Relaxed structures: I41/a CaZnF4(112) on C2/c SrSiO3(10-1)

2 cells of CaZnF4(112) on 1 of SrSiO3(10-1), with [1-10] along [010]; the film is strained by −0.8% and −3.9% in the plane and +3.1% along its normal. The learned potential PET-MAD placed the film on the substrate, for up to three pairs of terminations. DFT then relaxed up to 6 Å on each side of the interface, with the rest of the substrate held and the rest of the film rigid, and the same atoms of each slab alone.

The interface (24 Ca, 96 F, 72 O, 24 Si, 24 Sr and 24 Zn atoms), relaxed in r2SCAN+rVV10:
264
Lattice="7.1194 0 0 0 13.0894 0 0 0 51.2" pbc="T T F"
O 2.652 4.014 6.755
O 0.899 10.55 6.753
Sr 1.597 2.084 7.744
Sr 1.968 8.631 7.744
Si 3.199 4.836 7.97
Si 0.361 11.38 7.969
O 4.858 4.779 8.193
O 5.822 11.328 8.197
O 2.848 6.376 8.303
O 0.72 12.918 8.298
O 6.605 2.725 8.436
O 4.081 9.27 8.43
Si 5.866 3.917 9.178
Si 4.815 10.461 9.177
Sr 5.453 0.608 9.317
O 2.6 3.989 9.329
Sr 5.224 7.15 9.315
O 0.963 10.532 9.326
O 2.925 1.468 9.927
O 0.639 8.012 9.924
O 6.627 5.027 10.046
O 4.05 11.567 10.047
O 4.903 3.101 10.286
O 5.778 9.644 10.284
Si 3.258 2.953 10.44
Si 0.304 9.496 10.438
Sr 1.66 5.887 10.746
Sr 1.899 12.432 10.746
O 6.477 0.153 11.405
O 4.201 6.697 11.405
O 2.894 3.55 11.869
O 0.666 10.095 11.867
Sr 5.401 4.478 12.455
Sr 5.278 11.023 12.455
Si 6.816 0.875 12.781
Si 3.863 7.42 12.781
O 1.352 0.754 12.965
O 2.208 7.298 12.965
O 0.46 5.364 13.121
O 3.1 11.909 13.121
O 6.443 2.378 13.159
O 4.236 8.922 13.159
Sr 1.78 3.199 14
Si 1.192 6.471 14
O 4.501 6.471 14
Sr 1.78 9.743 14
Si 2.368 13.016 14
O 6.178 13.016 14
O 4.236 4.02 14.84
O 6.443 10.565 14.84
O 3.1 1.034 14.878
O 0.46 7.578 14.878
O 2.208 5.644 15.034
O 1.352 12.189 15.034
Si 3.863 5.522 15.219
Si 6.816 12.067 15.219
Sr 5.278 1.92 15.544
Sr 5.401 8.464 15.544
O 0.657 2.791 16.159
O 2.903 9.335 16.159
O 4.216 6.254 16.592
O 6.463 12.799 16.592
Sr 1.841 0.581 17.206
Sr 1.718 7.125 17.206
Si 0.303 3.523 17.532
Si 3.256 10.068 17.532
O 5.767 3.401 17.716
O 4.912 9.946 17.716
O 4.02 1.466 17.872
O 0.676 5.025 17.91
O 6.659 8.011 17.872
O 2.884 11.57 17.91
O 0.942 2.574 18.751
Si 4.751 2.574 18.751
Sr 5.34 5.846 18.751
O 2.618 9.118 18.751
Si 5.928 9.118 18.751
Sr 5.34 12.391 18.751
O 0.676 0.122 19.591
O 4.02 3.681 19.629
O 2.884 6.667 19.591
O 6.659 10.226 19.629
O 5.767 1.747 19.785
O 4.912 8.291 19.785
Si 0.303 1.625 19.97
Si 3.256 8.169 19.97
Sr 1.832 4.553 20.296
Sr 1.725 11.109 20.294
O 6.401 5.495 20.899
O 4.261 11.956 20.906
O 0.662 2.362 21.334
O 2.908 8.902 21.345
Sr 5.259 3.25 21.944
Sr 5.432 9.791 21.956
Si 6.808 6.189 22.271
Si 3.877 12.698 22.264
O 1.326 5.997 22.408
O 2.235 12.547 22.432
O 4.25 1.115 22.625
O 3.012 4.013 22.698
O 6.498 7.696 22.716
O 0.534 10.575 22.665
Sr 1.779 1.895 23.51
O 6.176 5.234 23.476
Si 2.382 5.256 23.478
Sr 1.849 8.465 23.48
Si 1.177 11.787 23.49
O 4.487 11.75 23.5
O 3.272 6.459 23.966
O 0.32 12.966 24.075
O 6.607 2.805 24.244
O 4.104 9.356 24.433
Si 6.843 4.314 24.687
O 1.372 4.645 24.693
Si 3.799 10.891 24.744
O 2.151 11.092 24.663
Sr 5.432 0.744 24.922
Sr 5.268 7.219 24.982
F 3.102 1.302 25.562
O 6.248 4.942 26.023
O 4.261 11.648 26.082
F 0.522 7.234 26.211
F 3.511 6.501 26.656
F 5.489 2.247 26.94
F 5.584 8.911 26.886
F 6.994 12.972 26.937
F 1.354 2.867 27.15
Ca 1.567 5.246 27.209
F 1.704 9.431 27.178
Zn 5.263 5.057 27.645
Ca 1.877 11.594 27.621
Zn 5.338 11.573 27.644
Ca 3.405 1.954 27.676
Zn 0.005 1.655 27.773
F 3.598 4.16 27.82
Zn 0.123 8.369 27.771
Ca 3.602 8.348 27.861
F 3.831 10.524 28.437
F 6.923 10.881 28.448
F 4.659 0.147 28.52
F 6.92 4.636 28.586
F 5.204 6.812 28.556
F 1.78 0.576 28.656
F 1.708 7.134 28.691
F 6.717 1.96 29.623
F 6.791 8.535 29.648
F 1.987 4.624 29.949
F 3.541 2.126 29.98
F 1.946 11.155 29.973
F 3.539 8.527 30.109
F 5.005 4.84 30.43
F 5.046 11.429 30.614
Zn 1.716 0.744 30.66
Zn 1.74 7.224 30.682
Ca 5.195 0.613 30.796
Ca 7.077 3.966 30.764
Ca 5.276 7.117 30.841
Ca 7.063 10.485 30.818
Zn 3.433 3.853 30.904
Zn 3.474 10.358 30.865
F 0.149 12.794 31.015
F 0.178 6.221 31.154
F 3.175 0.003 31.64
F 1.423 2.394 31.627
F 1.428 8.908 31.645
F 3.215 6.465 31.654
F 5.41 2.613 31.935
F 5.41 9.158 31.935
F 3.2 4.015 32.796
F 3.2 10.56 32.796
F 5.436 0.083 33.088
F 0.074 4.223 33.108
F 5.436 6.628 33.088
F 0.074 10.768 33.108
F 1.373 0.409 33.634
F 1.373 6.954 33.634
Zn 5.22 2.793 33.85
Zn 5.22 9.338 33.85
Ca 3.413 6.012 33.939
Ca 3.413 12.557 33.939
Ca 1.629 2.681 33.955
Zn 6.939 5.9 34.043
Ca 1.629 9.226 33.955
Zn 6.939 12.445 34.043
F 3.668 1.738 34.258
F 3.668 8.283 34.258
F 6.725 2.068 34.805
F 4.977 4.475 34.782
F 6.725 8.613 34.805
F 4.977 11.02 34.782
F 1.85 4.676 35.097
F 1.85 11.221 35.097
F 6.759 6.078 35.958
F 6.759 12.623 35.958
F 1.877 2.146 36.25
F 1.877 8.691 36.25
F 3.634 6.286 36.271
F 3.634 12.831 36.271
F 4.933 2.473 36.796
F 4.933 9.017 36.796
Zn 1.66 4.856 37.012
Zn 1.66 11.401 37.012
Ca 6.973 1.53 37.101
Ca 5.188 4.744 37.117
Ca 6.973 8.075 37.101
Ca 5.188 11.289 37.117
Zn 3.379 1.418 37.205
Zn 3.379 7.963 37.205
F 0.109 3.801 37.42
F 0.109 10.346 37.42
F 1.417 6.538 37.945
F 1.417 13.083 37.945
F 3.165 4.131 37.967
F 3.165 10.676 37.967
F 5.41 0.195 38.26
F 5.41 6.739 38.26
F 3.2 1.597 39.12
F 3.2 8.141 39.12
F 0.002 1.797 39.416
F 5.45 4.203 39.434
F 0.002 8.341 39.416
F 5.45 10.748 39.434
F 1.287 4.588 39.992
F 1.287 11.133 39.992
Zn 5.169 0.469 40.153
Ca 3.355 3.638 40.198
Zn 5.169 7.014 40.153
Ca 3.355 10.183 40.198
Ca 1.573 0.296 40.321
Ca 1.573 6.841 40.321
Zn 6.91 3.435 40.467
F 3.636 5.912 40.518
Zn 6.91 9.98 40.467
F 3.636 12.457 40.518
F 5.009 2.163 41.11
F 5.009 8.707 41.11
F 6.635 6.318 41.203
F 6.635 12.863 41.203
F 1.614 2.35 41.421
F 1.614 8.895 41.421
F 6.737 3.777 42.402
F 3.459 3.908 42.405
F 6.737 10.322 42.402
F 3.459 10.453 42.405
F 1.839 6.434 42.603
F 1.839 12.979 42.603
F 4.738 0.258 43.169
F 4.738 6.803 43.169
Ca 4.953 2.513 43.445
Zn 1.477 2.692 43.382
Ca 6.841 5.843 43.424
Ca 4.953 9.058 43.445
Zn 1.477 9.237 43.382
Ca 6.841 12.388 43.424
Zn 3.31 5.505 43.523
Zn 3.31 12.049 43.523
F 7.041 1.579 43.934
F 7.041 8.123 43.934
F 1.557 4.513 44.234
F 1.557 11.058 44.234
F 2.972 1.981 44.314
F 2.972 8.526 44.314
F 4.974 4.618 44.418
F 4.974 11.163 44.418

The strained slab of I41/a CaZnF4(112) alone (24 Ca, 96 F and 24 Zn atoms), relaxed in r2SCAN+rVV10:
144
Lattice="7.1194 0 0 0 13.0894 0 0 0 32" pbc="T T F"
F 3.641 6.139 7.134
F 3.641 12.684 7.134
F 5.642 2.24 7.236
F 5.642 8.785 7.236
F 7.052 6.247 7.303
F 7.052 12.791 7.303
F 1.564 2.63 7.606
F 1.565 9.175 7.606
Zn 5.295 5.242 8.026
Zn 5.295 11.786 8.026
Ca 3.653 1.697 8.091
Ca 1.766 4.91 8.109
Ca 3.653 8.242 8.091
Ca 1.766 11.455 8.109
Zn 0.011 1.518 8.165
Zn 0.011 8.062 8.165
F 3.865 3.947 8.365
F 3.865 10.492 8.365
F 6.773 4.316 8.927
F 6.773 10.861 8.927
F 5.163 0.309 9.124
F 1.864 0.432 9.126
F 5.163 6.854 9.124
F 1.865 6.976 9.126
F 6.992 1.869 10.118
F 6.992 8.413 10.119
F 1.973 4.444 10.329
F 1.973 10.989 10.329
F 3.593 2.047 10.415
F 3.593 8.592 10.415
F 4.97 4.84 10.997
F 4.97 11.385 10.997
Zn 1.688 0.774 11.07
Zn 1.688 7.318 11.07
Ca 7.034 3.916 11.218
Ca 7.034 10.461 11.218
Ca 5.243 0.572 11.335
Ca 5.243 7.117 11.335
Zn 3.437 3.74 11.377
Zn 3.437 10.284 11.377
F 0.191 6.169 11.534
F 0.191 12.714 11.534
F 3.15 0 12.09
F 1.489 2.415 12.118
F 3.15 6.545 12.09
F 1.489 8.96 12.118
F 5.406 2.612 12.408
F 5.406 9.157 12.408
F 3.196 4.014 13.268
F 3.196 10.559 13.268
F 5.432 0.082 13.56
F 0.07 4.222 13.581
F 5.432 6.627 13.56
F 0.07 10.767 13.581
F 1.369 0.409 14.106
F 1.369 6.953 14.106
Zn 5.216 2.793 14.322
Zn 5.216 9.337 14.322
Ca 1.625 2.68 14.428
Ca 3.409 6.011 14.412
Ca 1.625 9.225 14.428
Ca 3.409 12.556 14.412
Zn 6.935 5.899 14.515
Zn 6.935 12.444 14.515
F 3.664 1.738 14.73
F 3.664 8.282 14.73
F 6.721 2.067 15.278
F 4.973 4.474 15.255
F 6.721 8.612 15.278
F 4.973 11.019 15.255
F 1.846 4.676 15.57
F 1.846 11.22 15.57
F 6.755 6.077 16.43
F 6.755 12.622 16.43
F 1.873 2.145 16.723
F 3.629 6.285 16.743
F 1.873 8.69 16.723
F 3.629 12.83 16.743
F 4.929 2.472 17.268
F 4.929 9.016 17.268
Zn 1.656 4.856 17.485
Zn 1.656 11.4 17.485
Ca 6.969 1.53 17.574
Ca 5.184 4.744 17.59
Ca 6.969 8.074 17.574
Ca 5.184 11.288 17.59
Zn 3.375 1.418 17.678
Zn 3.375 7.962 17.678
F 0.105 3.801 17.893
F 0.105 10.345 17.893
F 3.161 4.131 18.44
F 1.413 6.537 18.417
F 3.161 10.675 18.44
F 1.413 13.082 18.417
F 5.406 0.194 18.732
F 5.406 6.739 18.732
F 3.196 1.596 19.593
F 3.196 8.14 19.593
F 7.117 1.796 19.888
F 5.446 4.202 19.907
F 7.117 8.341 19.888
F 5.446 10.747 19.907
F 1.283 4.587 20.465
F 1.283 11.132 20.465
Zn 5.165 0.469 20.625
Zn 5.165 7.013 20.625
Ca 3.351 3.637 20.67
Ca 3.351 10.182 20.67
Ca 1.569 0.295 20.794
Ca 1.569 6.84 20.794
Zn 6.906 3.435 20.94
Zn 6.906 9.979 20.94
F 3.632 5.911 20.99
F 3.632 12.456 20.99
F 5.005 2.162 21.582
F 5.005 8.707 21.582
F 6.631 6.317 21.675
F 6.631 12.862 21.675
F 1.61 2.349 21.893
F 1.61 8.894 21.893
F 6.733 3.776 22.874
F 3.455 3.907 22.877
F 6.733 10.321 22.874
F 3.455 10.452 22.877
F 1.835 6.434 23.076
F 1.835 12.978 23.076
F 4.734 0.257 23.642
F 4.734 6.802 23.642
Ca 4.949 2.512 23.918
Zn 1.473 2.691 23.854
Ca 6.837 5.843 23.896
Ca 4.949 9.057 23.918
Zn 1.473 9.236 23.854
Ca 6.837 12.387 23.896
Zn 3.306 5.504 23.995
Zn 3.306 12.049 23.995
F 7.037 1.578 24.407
F 7.037 8.123 24.407
F 1.553 4.513 24.707
F 1.553 11.057 24.707
F 2.968 1.98 24.787
F 2.968 8.525 24.787
F 4.97 4.617 24.891
F 4.97 11.162 24.891
